Relaxed structures from a DFT study of Ca on Ga's site next to a vacancy of N in GaN (P63mc)

They can include metastable forms and reference structures, such as a clean host or a free molecule. Learned potentials proposed many of the starting structures, and made any amorphous part.

A periodic cell (CaGa77N77), relaxed in HSE06:
155
Lattice="11.1438 -2.7574 5.1846 -1.592 -8.2721 10.3692 6.3679 -5.5148 -10.3692" pbc="T T T"
N 7.945 -6.433 -8.415
Ga 6.35 -7.351 -7.778
N 6.352 -7.352 -5.828
N 9.53 -7.361 -5.842
N 4.78 -4.591 -5.819
N 12.737 -7.382 -5.726
Ga 6.366 -9.188 -5.185
Ga 4.763 -6.425 -5.195
Ga 7.946 -6.434 -5.183
Ga 11.091 -6.405 -5.182
N 10.959 -6.326 -3.292
N 6.378 -9.194 -3.231
N 9.597 -9.186 -3.234
N 15.87 -9.186 -3.231
N 4.753 -6.436 -3.237
N 7.905 -6.434 -3.232
N 3.196 -3.668 -3.197
N 6.362 -3.678 -3.226
Ca 12.737 -7.499 -2.7
Ga 11.167 -10.173 -2.621
Ga 14.302 -10.177 -2.619
Ga 4.782 -10.113 -2.593
Ga 7.975 -10.109 -2.594
Ga 6.34 -7.354 -2.593
Ga 9.512 -7.319 -2.595
Ga 15.958 -7.319 -2.592
Ga 4.776 -4.598 -2.584
Ga 7.956 -4.593 -2.595
N 11.162 -10.105 -0.667
N 14.305 -10.107 -0.665
N 6.378 -12.866 -0.643
N 4.778 -10.112 -0.64
N 7.969 -10.109 -0.644
N 3.187 -7.352 -0.629
N 6.362 -7.355 -0.638
N 9.547 -7.348 -0.637
N 4.781 -4.597 -0.627
N 7.958 -4.595 -0.634
N 11.141 -4.589 -0.633
N 3.186 -1.832 -0.623
N 12.735 -7.355 -0.465
Ga 14.326 -11.951 -0.005
Ga 4.787 -11.95 0.002
Ga 7.965 -11.947 -0.003
Ga 11.149 -11.948 -0.007
Ga 3.188 -9.189 0.008
Ga 6.371 -9.193 -0.004
Ga 9.559 -9.183 -0.013
Ga 4.776 -6.435 0.005
Ga 7.956 -6.436 -0.003
Ga 11.148 -6.429 0.022
Ga 14.323 -6.431 0.025
Ga 3.181 -3.678 -0.007
Ga 6.37 -3.675 0.007
Ga 9.554 -3.677 -0.002
Ga 1.59 -0.914 0.002
Ga 12.733 -9.181 0.051
N 7.976 -11.949 1.947
N 11.15 -11.945 1.94
N 14.336 -11.949 1.945
N 6.377 -9.193 1.95
N 9.559 -9.194 1.944
N 9.558 -14.713 1.976
N 4.828 -11.949 1.953
N 3.21 -9.154 1.957
N 12.73 -9.212 1.993
N 1.59 -6.427 1.956
N 4.783 -6.426 1.958
N 7.958 -6.439 1.954
N 11.128 -6.423 1.984
N 3.182 -3.679 1.951
N 6.371 -3.672 1.973
N 9.55 -3.676 1.954
Ga 6.393 -12.867 2.598
Ga 9.563 -12.862 2.586
Ga 12.74 -12.859 2.585
Ga 4.781 -10.109 2.587
Ga 7.967 -10.112 2.587
Ga 11.139 -10.117 2.607
Ga 14.323 -10.117 2.607
Ga 6.368 -7.359 2.586
Ga 9.552 -7.358 2.594
Ga 12.734 -7.35 2.578
Ga 3.188 -7.338 2.591
Ga 1.589 -4.592 2.591
Ga 4.772 -4.596 2.576
Ga 7.967 -4.604 2.576
Ga 11.142 -4.591 2.601
Ga 3.171 -1.841 2.585
Ga 6.368 -1.843 2.633
N 14.348 -15.633 4.528
N 9.557 -12.853 4.528
N 12.739 -12.851 4.526
N 4.775 -10.113 4.545
N 7.961 -10.11 4.541
N 3.178 -7.356 4.547
N 6.367 -7.363 4.541
N 9.555 -7.365 4.549
N 12.735 -7.352 4.545
N 1.592 -4.594 4.549
N 4.764 -4.617 4.543
N 7.971 -4.621 4.543
N 6.375 -12.869 4.552
N 1.594 -10.107 4.553
N 11.142 -10.114 4.557
N 11.141 -4.592 4.557
Ga 6.369 -3.754 5.14
Ga 12.789 -14.676 5.187
Ga 4.779 -11.951 5.189
Ga 11.148 -11.953 5.192
Ga 7.964 -11.946 5.193
Ga 3.181 -9.198 5.185
Ga 6.367 -9.204 5.181
Ga 9.552 -9.201 5.191
Ga 12.735 -9.189 5.184
Ga 4.77 -6.462 5.174
Ga 7.964 -6.466 5.174
Ga 1.59 -6.435 5.183
Ga 11.146 -6.436 5.179
Ga 3.181 -3.671 5.178
Ga 9.552 -3.67 5.181
N 12.92 -14.598 7.077
N 7.936 -11.912 7.143
N 11.147 -11.949 7.144
N 3.182 -9.196 7.142
N 6.357 -9.197 7.136
N 9.552 -9.196 7.144
N 4.773 -6.47 7.128
N 7.959 -6.475 7.128
N 1.597 -6.431 7.138
N 11.139 -6.429 7.137
Ga 9.527 -12.848 7.775
Ga 12.765 -12.849 7.776
Ga 1.591 -10.109 7.79
Ga 4.77 -10.117 7.781
Ga 7.951 -10.099 7.785
Ga 11.147 -10.117 7.778
Ga 0.002 -7.352 7.775
Ga 3.172 -7.37 7.781
Ga 6.364 -7.38 7.78
Ga 9.566 -7.368 7.779
N 4.775 -10.111 9.738
N 7.955 -10.104 9.741
N 11.144 -10.109 9.733
N 3.19 -7.356 9.733
N 6.369 -7.36 9.731
N 9.552 -7.351 9.729
Ga 11.144 -11.952 10.369
Ga 3.188 -9.194 10.384
Ga 6.362 -9.197 10.384
Ga 9.553 -9.192 10.368
N 11.144 -11.948 12.329
N 6.359 -9.195 12.344
N 9.555 -9.19 12.319
Ga 7.967 -10.111 12.955

A periodic cell (CaGa77N77, charge +1, net moment 1 μB), relaxed in HSE06:
155
Lattice="11.1438 -2.7574 5.1846 -1.592 -8.2721 10.3692 6.3679 -5.5148 -10.3692" pbc="T T T"
N 7.963 -6.431 -8.415
Ga 6.342 -7.348 -7.769
N 9.541 -7.354 -5.819
N 12.696 -7.353 -5.823
N 6.366 -7.345 -5.826
N 4.765 -4.607 -5.804
Ga 6.375 -9.18 -5.195
Ga 4.768 -6.436 -5.178
Ga 7.957 -6.437 -5.17
Ga 11.131 -6.434 -5.177
N 6.384 -9.181 -3.252
N 9.553 -9.193 -3.228
N 12.732 -9.191 -3.234
N 15.911 -9.193 -3.232
N 4.773 -6.443 -3.226
N 7.963 -6.434 -3.225
N 11.14 -6.435 -3.227
N 3.182 -3.684 -3.228
N 6.368 -3.68 -3.238
Ga 7.958 -10.094 -2.606
Ga 11.148 -10.109 -2.597
Ga 14.321 -10.108 -2.594
Ga 4.773 -10.037 -2.592
Ga 9.552 -7.351 -2.592
Ga 12.737 -7.353 -2.595
Ga 6.372 -7.345 -2.588
Ga 15.924 -7.345 -2.583
Ga 4.783 -4.603 -2.602
Ga 7.96 -4.593 -2.598
N 4.78 -9.924 -0.698
N 3.217 -1.856 -0.652
N 7.943 -10.124 -0.644
N 11.14 -10.113 -0.639
N 14.322 -10.109 -0.642
N 9.551 -7.353 -0.637
N 12.732 -7.354 -0.638
N 3.162 -7.316 -0.634
N 6.393 -7.315 -0.64
N 4.789 -4.597 -0.646
N 7.968 -4.584 -0.646
N 11.142 -4.604 -0.644
Ca 4.969 -12.06 -0.148
Ga 11.192 -11.941 0.007
Ga 14.327 -11.939 -0.007
Ga 3.185 -9.169 -0.007
Ga 9.566 -9.173 0.005
Ga 12.737 -9.188 0.001
Ga 6.35 -9.138 0.006
Ga 4.778 -6.437 -0.007
Ga 7.969 -6.414 0.003
Ga 11.146 -6.44 -0.001
Ga 14.328 -6.446 -0.001
Ga 3.205 -3.719 0
Ga 6.377 -3.679 -0.002
Ga 8.17 -11.875 0.067
Ga 1.631 -1.135 0.063
N 14.311 -11.939 1.934
N 4.778 -6.432 1.949
N 3.187 -3.672 1.948
N 9.55 -3.693 1.933
N 9.549 -14.705 1.954
N 7.962 -11.953 1.958
N 11.14 -11.948 1.954
N 3.186 -9.189 1.953
N 6.368 -9.188 1.957
N 9.547 -9.195 1.953
N 12.728 -9.189 1.954
N 1.587 -6.428 1.966
N 7.96 -6.436 1.954
N 11.142 -6.435 1.957
N 6.369 -3.675 1.952
N 4.786 -11.957 2.09
Ga 6.356 -12.86 2.643
Ga 9.57 -12.879 2.617
Ga 12.739 -12.868 2.599
Ga 4.773 -10.122 2.602
Ga 7.949 -10.09 2.606
Ga 11.143 -10.109 2.599
Ga 14.319 -10.105 2.6
Ga 3.19 -7.357 2.579
Ga 6.366 -7.352 2.593
Ga 9.547 -7.353 2.591
Ga 12.733 -7.356 2.593
Ga 1.594 -4.587 2.584
Ga 4.781 -4.599 2.591
Ga 7.954 -4.603 2.594
Ga 11.127 -4.601 2.577
Ga 3.202 -1.845 2.611
Ga 6.369 -1.841 2.601
N 14.168 -15.718 4.485
N 12.733 -12.865 4.548
N 1.603 -10.12 4.541
N 3.193 -7.356 4.538
N 6.364 -7.365 4.546
N 9.549 -7.355 4.546
N 1.596 -4.584 4.536
N 4.77 -4.599 4.543
N 7.934 -4.634 4.543
N 11.142 -4.568 4.54
N 6.387 -12.877 4.579
N 9.553 -12.864 4.556
N 4.777 -10.102 4.565
N 7.959 -10.112 4.552
N 11.139 -10.107 4.551
N 12.729 -7.337 4.55
Ga 1.624 -6.417 5.13
Ga 12.716 -14.717 5.179
Ga 4.772 -11.951 5.168
Ga 7.966 -11.946 5.202
Ga 11.151 -11.947 5.191
Ga 3.19 -9.194 5.177
Ga 6.363 -9.196 5.191
Ga 9.55 -9.195 5.19
Ga 12.724 -9.182 5.191
Ga 7.947 -6.45 5.187
Ga 4.784 -6.434 5.176
Ga 11.128 -6.449 5.188
Ga 3.19 -3.674 5.185
Ga 6.362 -3.675 5.178
Ga 9.491 -3.684 5.187
N 12.731 -14.709 7.138
N 7.964 -11.943 7.15
N 3.185 -9.192 7.138
N 6.372 -9.193 7.144
N 9.555 -9.188 7.148
N 1.625 -6.424 7.122
N 4.782 -6.433 7.133
N 7.962 -6.436 7.14
N 11.143 -6.425 7.137
N 11.145 -11.945 7.15
Ga 0.033 -7.371 7.443
Ga 9.552 -12.872 7.77
Ga 12.747 -12.875 7.762
Ga 1.615 -10.13 7.76
Ga 4.783 -10.121 7.767
Ga 7.962 -10.108 7.78
Ga 11.143 -10.109 7.781
Ga 3.212 -7.363 7.759
Ga 6.374 -7.355 7.769
Ga 9.55 -7.35 7.777
N 4.78 -10.114 9.722
N 7.964 -10.105 9.74
N 3.22 -7.37 9.718
N 6.378 -7.355 9.719
N 9.556 -7.348 9.737
N 11.143 -10.109 9.768
Ga 11.15 -11.985 10.315
Ga 7.962 -11.951 10.358
Ga 3.21 -9.206 10.38
Ga 6.364 -9.189 10.361
Ga 9.533 -9.174 10.361
N 11.152 -11.981 12.308
N 6.351 -9.181 12.302
N 9.55 -9.188 12.387
Ga 7.897 -10.141 12.961

A periodic cell (CaGa77N77, charge +2), relaxed in HSE06:
155
Lattice="11.1438 -2.7574 5.1846 -1.592 -8.2721 10.3692 6.3679 -5.5148 -10.3692" pbc="T T T"
N 7.963 -6.441 -8.405
Ga 6.323 -7.354 -7.748
N 9.548 -7.351 -5.81
N 12.709 -7.354 -5.821
N 6.367 -7.346 -5.818
N 4.773 -4.607 -5.811
Ga 6.376 -9.18 -5.191
Ga 9.564 -9.186 -5.18
Ga 4.768 -6.433 -5.176
Ga 7.959 -6.437 -5.167
Ga 11.144 -6.436 -5.169
N 6.384 -9.181 -3.249
N 9.554 -9.191 -3.226
N 12.732 -9.191 -3.234
N 15.91 -9.195 -3.23
N 4.773 -6.442 -3.226
N 7.963 -6.432 -3.225
N 11.145 -6.436 -3.225
N 3.182 -3.682 -3.227
N 6.369 -3.678 -3.238
Ga 7.959 -10.088 -2.613
Ga 11.149 -10.108 -2.597
Ga 14.317 -10.108 -2.593
Ga 4.772 -10.034 -2.592
Ga 12.743 -7.353 -2.595
Ga 6.372 -7.342 -2.59
Ga 9.554 -7.345 -2.596
Ga 15.932 -7.344 -2.592
Ga 4.785 -4.603 -2.607
Ga 7.958 -4.593 -2.597
N 4.79 -9.957 -0.692
N 4.797 -4.602 -0.651
N 3.207 -1.848 -0.651
N 7.945 -10.106 -0.647
N 11.138 -10.112 -0.636
N 14.323 -10.106 -0.642
N 12.734 -7.354 -0.637
N 3.167 -7.326 -0.631
N 6.393 -7.319 -0.641
N 9.552 -7.338 -0.641
N 7.965 -4.582 -0.645
N 11.136 -4.606 -0.648
Ca 5.029 -12.095 -0.187
Ga 11.224 -11.94 0.007
Ga 14.329 -11.931 -0.005
Ga 3.193 -9.183 -0.008
Ga 12.742 -9.185 0.003
Ga 6.344 -9.134 0.013
Ga 9.587 -9.135 0.006
Ga 14.335 -6.452 -0.003
Ga 4.781 -6.442 -0.008
Ga 7.964 -6.41 0.003
Ga 11.15 -6.438 -0.002
Ga 3.222 -3.748 -0.002
Ga 6.378 -3.676 0
Ga 9.55 -3.68 -0.012
Ga 1.602 -1.372 0.15
Ga 8.36 -11.735 0.156
N 14.311 -11.937 1.936
N 3.191 -9.194 1.95
N 4.778 -6.431 1.947
N 3.188 -3.669 1.944
N 9.549 -3.693 1.933
N 9.55 -14.704 1.963
N 4.797 -11.964 2.05
N 7.97 -11.949 1.971
N 11.139 -11.949 1.953
N 6.369 -9.187 1.959
N 9.547 -9.199 1.952
N 12.728 -9.19 1.956
N 1.587 -6.431 1.976
N 7.959 -6.437 1.953
N 11.142 -6.438 1.957
N 6.368 -3.675 1.951
Ga 6.351 -12.858 2.643
Ga 9.585 -12.889 2.64
Ga 12.742 -12.869 2.602
Ga 4.775 -10.13 2.592
Ga 7.946 -10.072 2.629
Ga 11.146 -10.109 2.604
Ga 14.32 -10.104 2.603
Ga 3.197 -7.363 2.574
Ga 9.543 -7.353 2.589
Ga 12.734 -7.358 2.592
Ga 6.364 -7.349 2.595
Ga 1.595 -4.586 2.581
Ga 4.784 -4.601 2.593
Ga 7.952 -4.605 2.593
Ga 11.122 -4.604 2.567
Ga 3.217 -1.85 2.632
Ga 6.374 -1.845 2.605
N 14.201 -15.711 4.49
N 12.737 -12.867 4.55
N 1.61 -10.127 4.537
N 3.202 -7.36 4.535
N 6.363 -7.366 4.546
N 9.535 -7.37 4.543
N 1.6 -4.573 4.532
N 4.771 -4.599 4.544
N 7.935 -4.633 4.542
N 11.127 -4.584 4.534
N 6.389 -12.879 4.57
N 9.559 -12.864 4.569
N 4.777 -10.109 4.557
N 7.958 -10.114 4.563
N 11.14 -10.11 4.556
N 12.73 -7.341 4.554
Ga 1.655 -6.399 5.108
Ga 12.732 -14.718 5.179
Ga 4.774 -11.952 5.17
Ga 7.966 -11.951 5.204
Ga 11.159 -11.947 5.201
Ga 3.194 -9.198 5.175
Ga 6.357 -9.196 5.191
Ga 9.55 -9.206 5.2
Ga 12.728 -9.194 5.196
Ga 11.105 -6.49 5.186
Ga 4.789 -6.434 5.178
Ga 7.941 -6.45 5.187
Ga 6.362 -3.676 5.18
Ga 9.483 -3.682 5.193
N 12.737 -14.712 7.136
N 7.963 -11.946 7.148
N 3.18 -9.19 7.14
N 6.366 -9.193 7.143
N 1.624 -6.418 7.121
N 4.778 -6.433 7.136
N 7.96 -6.435 7.138
N 11.143 -6.424 7.132
N 11.149 -11.943 7.163
N 9.556 -9.191 7.16
Ga 0.011 -7.358 7.183
Ga 9.549 -12.874 7.766
Ga 12.754 -12.88 7.758
Ga 1.61 -10.127 7.752
Ga 4.779 -10.12 7.768
Ga 7.953 -10.112 7.773
Ga 11.144 -10.11 7.792
Ga 3.207 -7.362 7.753
Ga 6.373 -7.356 7.765
Ga 9.545 -7.347 7.772
N 4.767 -10.109 9.724
N 7.949 -10.109 9.731
N 3.209 -7.368 9.72
N 6.386 -7.36 9.717
N 9.556 -7.336 9.729
N 11.142 -10.106 9.817
Ga 11.151 -12.018 10.293
Ga 9.494 -9.154 10.331
Ga 3.205 -9.204 10.395
Ga 6.355 -9.192 10.362
N 11.146 -11.983 12.307
N 6.35 -9.182 12.303
N 9.532 -9.177 12.369
Ga 7.895 -10.143 12.96

A periodic cell (CaGa77N77, charge +1, net moment 1 μB), relaxed in HSE06:
155
Lattice="11.1438 -2.7574 5.1846 -1.592 -8.2721 10.3692 6.3679 -5.5148 -10.3692" pbc="T T T"
N 7.965 -6.433 -8.415
Ga 6.344 -7.349 -7.769
N 9.543 -7.355 -5.82
N 12.698 -7.354 -5.823
N 6.368 -7.347 -5.826
N 4.767 -4.608 -5.804
Ga 6.377 -9.181 -5.195
Ga 4.77 -6.437 -5.178
Ga 7.959 -6.439 -5.17
Ga 11.133 -6.435 -5.177
N 6.386 -9.182 -3.252
N 9.555 -9.194 -3.228
N 12.734 -9.193 -3.235
N 15.913 -9.194 -3.232
N 4.775 -6.444 -3.226
N 7.965 -6.435 -3.225
N 11.141 -6.437 -3.227
N 3.184 -3.685 -3.228
N 6.37 -3.682 -3.238
Ga 7.96 -10.095 -2.606
Ga 11.15 -10.11 -2.597
Ga 14.323 -10.11 -2.594
Ga 4.775 -10.038 -2.592
Ga 9.554 -7.352 -2.592
Ga 12.739 -7.354 -2.596
Ga 6.374 -7.346 -2.588
Ga 15.926 -7.347 -2.583
Ga 4.785 -4.605 -2.602
Ga 7.962 -4.595 -2.598
N 4.782 -9.925 -0.698
N 3.219 -1.858 -0.652
N 7.944 -10.126 -0.644
N 11.141 -10.114 -0.639
N 14.324 -10.11 -0.643
N 9.552 -7.355 -0.638
N 12.734 -7.356 -0.638
N 3.164 -7.318 -0.634
N 6.395 -7.316 -0.64
N 4.791 -4.599 -0.646
N 7.97 -4.586 -0.646
N 11.144 -4.606 -0.645
Ca 4.971 -12.061 -0.147
Ga 11.194 -11.942 0.006
Ga 14.329 -11.94 -0.007
Ga 3.187 -9.17 -0.007
Ga 9.568 -9.175 0.005
Ga 12.739 -9.189 0
Ga 6.352 -9.139 0.005
Ga 4.78 -6.438 -0.007
Ga 7.971 -6.415 0.002
Ga 11.148 -6.442 -0.001
Ga 14.33 -6.447 -0.002
Ga 3.207 -3.72 0
Ga 6.379 -3.68 -0.002
Ga 8.172 -11.876 0.067
Ga 1.633 -1.135 0.062
N 14.313 -11.94 1.934
N 4.78 -6.433 1.949
N 3.189 -3.673 1.948
N 9.552 -3.695 1.933
N 9.551 -14.706 1.953
N 7.964 -11.954 1.958
N 11.142 -11.949 1.954
N 3.187 -9.19 1.953
N 6.37 -9.189 1.956
N 9.549 -9.197 1.953
N 12.73 -9.19 1.953
N 1.589 -6.43 1.965
N 7.962 -6.438 1.953
N 11.144 -6.436 1.956
N 6.371 -3.676 1.951
N 4.788 -11.958 2.09
Ga 6.358 -12.861 2.643
Ga 9.572 -12.881 2.616
Ga 12.741 -12.869 2.599
Ga 4.775 -10.123 2.601
Ga 7.951 -10.091 2.606
Ga 11.145 -10.11 2.599
Ga 14.321 -10.106 2.6
Ga 3.192 -7.358 2.579
Ga 6.368 -7.353 2.593
Ga 9.548 -7.354 2.591
Ga 12.735 -7.357 2.593
Ga 1.596 -4.588 2.583
Ga 4.783 -4.6 2.591
Ga 7.956 -4.605 2.594
Ga 11.129 -4.602 2.577
Ga 3.204 -1.846 2.611
Ga 6.371 -1.842 2.601
N 14.17 -15.719 4.485
N 12.735 -12.866 4.548
N 1.604 -10.122 4.54
N 3.195 -7.357 4.538
N 6.366 -7.366 4.546
N 9.551 -7.356 4.546
N 1.598 -4.585 4.536
N 4.772 -4.6 4.543
N 7.935 -4.636 4.543
N 11.145 -4.569 4.54
N 6.389 -12.878 4.578
N 9.555 -12.865 4.556
N 4.779 -10.104 4.565
N 7.961 -10.113 4.551
N 11.141 -10.108 4.551
N 12.73 -7.338 4.55
Ga 1.626 -6.418 5.129
Ga 12.717 -14.718 5.179
Ga 4.774 -11.953 5.168
Ga 7.968 -11.947 5.202
Ga 11.153 -11.948 5.191
Ga 3.191 -9.195 5.177
Ga 6.365 -9.197 5.19
Ga 9.552 -9.196 5.19
Ga 12.726 -9.183 5.191
Ga 7.949 -6.452 5.187
Ga 11.13 -6.45 5.188
Ga 4.786 -6.436 5.176
Ga 3.192 -3.676 5.184
Ga 6.363 -3.677 5.178
Ga 9.493 -3.685 5.187
N 12.733 -14.711 7.138
N 7.966 -11.944 7.149
N 3.187 -9.194 7.137
N 6.374 -9.194 7.144
N 9.557 -9.19 7.148
N 1.627 -6.426 7.122
N 4.784 -6.434 7.133
N 7.964 -6.437 7.14
N 11.145 -6.426 7.137
N 11.147 -11.946 7.15
Ga 0.035 -7.373 7.442
Ga 9.554 -12.873 7.769
Ga 12.748 -12.876 7.762
Ga 1.617 -10.131 7.759
Ga 4.785 -10.122 7.766
Ga 7.964 -10.109 7.78
Ga 11.145 -10.11 7.781
Ga 3.214 -7.365 7.759
Ga 6.376 -7.356 7.769
Ga 9.552 -7.351 7.777
N 4.782 -10.115 9.721
N 7.966 -10.107 9.74
N 3.222 -7.371 9.717
N 6.38 -7.357 9.719
N 9.558 -7.349 9.737
N 11.145 -10.11 9.767
Ga 11.151 -11.986 10.315
Ga 7.964 -11.952 10.357
Ga 3.212 -9.207 10.38
Ga 6.366 -9.191 10.36
Ga 9.535 -9.175 10.361
N 11.153 -11.983 12.307
N 6.352 -9.182 12.301
N 9.552 -9.189 12.387
Ga 7.899 -10.142 12.961

A periodic cell (CaGa77N77), relaxed in HSE06:
155
Lattice="11.1438 -2.7574 5.1846 -1.592 -8.2721 10.3692 6.3679 -5.5148 -10.3692" pbc="T T T"
N 7.966 -6.414 -8.445
Ga 6.363 -7.337 -7.794
N 9.535 -7.355 -5.833
N 12.686 -7.353 -5.826
N 6.367 -7.345 -5.838
N 4.76 -4.608 -5.799
Ga 6.377 -9.181 -5.198
Ga 4.771 -6.44 -5.181
Ga 7.956 -6.438 -5.175
Ga 11.121 -6.431 -5.187
N 6.387 -9.182 -3.254
N 9.553 -9.196 -3.233
N 12.734 -9.192 -3.236
N 15.912 -9.191 -3.234
N 4.776 -6.446 -3.227
N 7.964 -6.436 -3.227
N 11.136 -6.434 -3.232
N 3.185 -3.689 -3.23
N 6.371 -3.683 -3.239
Ga 4.778 -10.05 -2.593
Ga 7.959 -10.108 -2.602
Ga 11.148 -10.112 -2.599
Ga 14.327 -10.11 -2.596
Ga 6.374 -7.351 -2.588
Ga 9.551 -7.357 -2.591
Ga 12.733 -7.353 -2.597
Ga 15.917 -7.347 -2.576
Ga 4.784 -4.605 -2.6
Ga 7.964 -4.595 -2.6
N 4.772 -9.896 -0.702
N 3.222 -1.857 -0.653
N 7.937 -10.151 -0.644
N 11.14 -10.116 -0.643
N 14.324 -10.113 -0.644
N 9.551 -7.368 -0.637
N 12.731 -7.357 -0.641
N 3.158 -7.308 -0.637
N 6.395 -7.313 -0.639
N 4.787 -4.595 -0.644
N 7.974 -4.587 -0.647
N 11.15 -4.604 -0.64
Ca 4.905 -12.022 -0.114
Ga 8.01 -12.004 -0.028
Ga 11.167 -11.947 0.002
Ga 14.328 -11.947 -0.009
Ga 3.178 -9.156 -0.007
Ga 9.546 -9.207 -0.001
Ga 12.734 -9.193 -0.003
Ga 6.36 -9.146 -0.003
Ga 4.778 -6.434 -0.008
Ga 7.974 -6.418 0.001
Ga 11.143 -6.444 -0.001
Ga 14.324 -6.442 0
Ga 3.195 -3.694 -0.003
Ga 6.379 -3.682 -0.004
Ga 1.665 -0.93 -0.03
N 9.553 -14.707 1.944
N 7.949 -11.962 1.926
N 14.313 -11.942 1.933
N 9.547 -9.197 1.95
N 3.187 -3.673 1.948
N 9.554 -3.695 1.934
N 11.14 -11.949 1.951
N 3.181 -9.185 1.955
N 6.367 -9.188 1.953
N 12.729 -9.19 1.951
N 1.587 -6.427 1.959
N 4.778 -6.433 1.95
N 7.963 -6.437 1.953
N 11.144 -6.434 1.955
N 6.372 -3.676 1.951
N 4.777 -11.951 2.121
Ga 6.36 -12.861 2.639
Ga 9.553 -12.872 2.588
Ga 12.737 -12.869 2.594
Ga 4.772 -10.114 2.609
Ga 7.95 -10.112 2.579
Ga 11.141 -10.111 2.592
Ga 14.321 -10.109 2.597
Ga 3.185 -7.352 2.584
Ga 6.369 -7.355 2.59
Ga 9.55 -7.355 2.59
Ga 12.734 -7.355 2.592
Ga 1.594 -4.589 2.586
Ga 4.78 -4.596 2.588
Ga 7.96 -4.602 2.594
Ga 11.14 -4.595 2.584
Ga 3.187 -1.835 2.584
Ga 6.368 -1.839 2.595
N 14.141 -15.724 4.482
N 9.548 -12.863 4.541
N 12.731 -12.863 4.546
N 1.598 -10.116 4.544
N 7.963 -10.112 4.538
N 11.139 -10.105 4.545
N 3.188 -7.353 4.542
N 6.367 -7.365 4.545
N 9.561 -7.345 4.545
N 12.729 -7.333 4.547
N 1.595 -4.595 4.539
N 4.771 -4.599 4.541
N 7.935 -4.636 4.544
N 11.163 -4.547 4.543
N 6.388 -12.875 4.583
N 4.778 -10.098 4.571
Ga 12.701 -14.717 5.178
Ga 4.771 -11.952 5.164
Ga 7.967 -11.942 5.199
Ga 11.144 -11.946 5.182
Ga 3.188 -9.192 5.18
Ga 6.371 -9.197 5.188
Ga 9.552 -9.188 5.181
Ga 12.721 -9.172 5.187
Ga 7.954 -6.452 5.187
Ga 1.604 -6.431 5.163
Ga 4.782 -6.436 5.174
Ga 11.146 -6.413 5.185
Ga 3.186 -3.677 5.179
Ga 6.363 -3.676 5.176
Ga 9.504 -3.687 5.179
N 12.726 -14.707 7.139
N 11.143 -11.945 7.14
N 3.193 -9.197 7.135
N 6.381 -9.195 7.145
N 9.557 -9.187 7.139
N 1.622 -6.438 7.13
N 4.789 -6.435 7.129
N 7.967 -6.439 7.142
N 11.145 -6.423 7.137
N 7.969 -11.941 7.15
Ga 0.071 -7.394 7.728
Ga 9.556 -12.871 7.775
Ga 12.741 -12.87 7.767
Ga 1.617 -10.132 7.764
Ga 4.789 -10.122 7.764
Ga 7.974 -10.105 7.789
Ga 11.143 -10.108 7.779
Ga 3.216 -7.364 7.762
Ga 6.377 -7.356 7.771
Ga 9.558 -7.353 7.782
N 4.794 -10.12 9.719
N 11.146 -10.112 9.746
N 3.223 -7.373 9.715
N 6.375 -7.355 9.72
N 9.56 -7.361 9.745
N 7.981 -10.102 9.75
Ga 11.152 -11.962 10.349
Ga 7.969 -11.951 10.36
Ga 3.216 -9.208 10.364
Ga 6.374 -9.189 10.36
Ga 9.566 -9.191 10.407
N 11.161 -11.973 12.316
N 6.356 -9.182 12.301
N 9.581 -9.205 12.417
Ga 7.912 -10.138 12.961
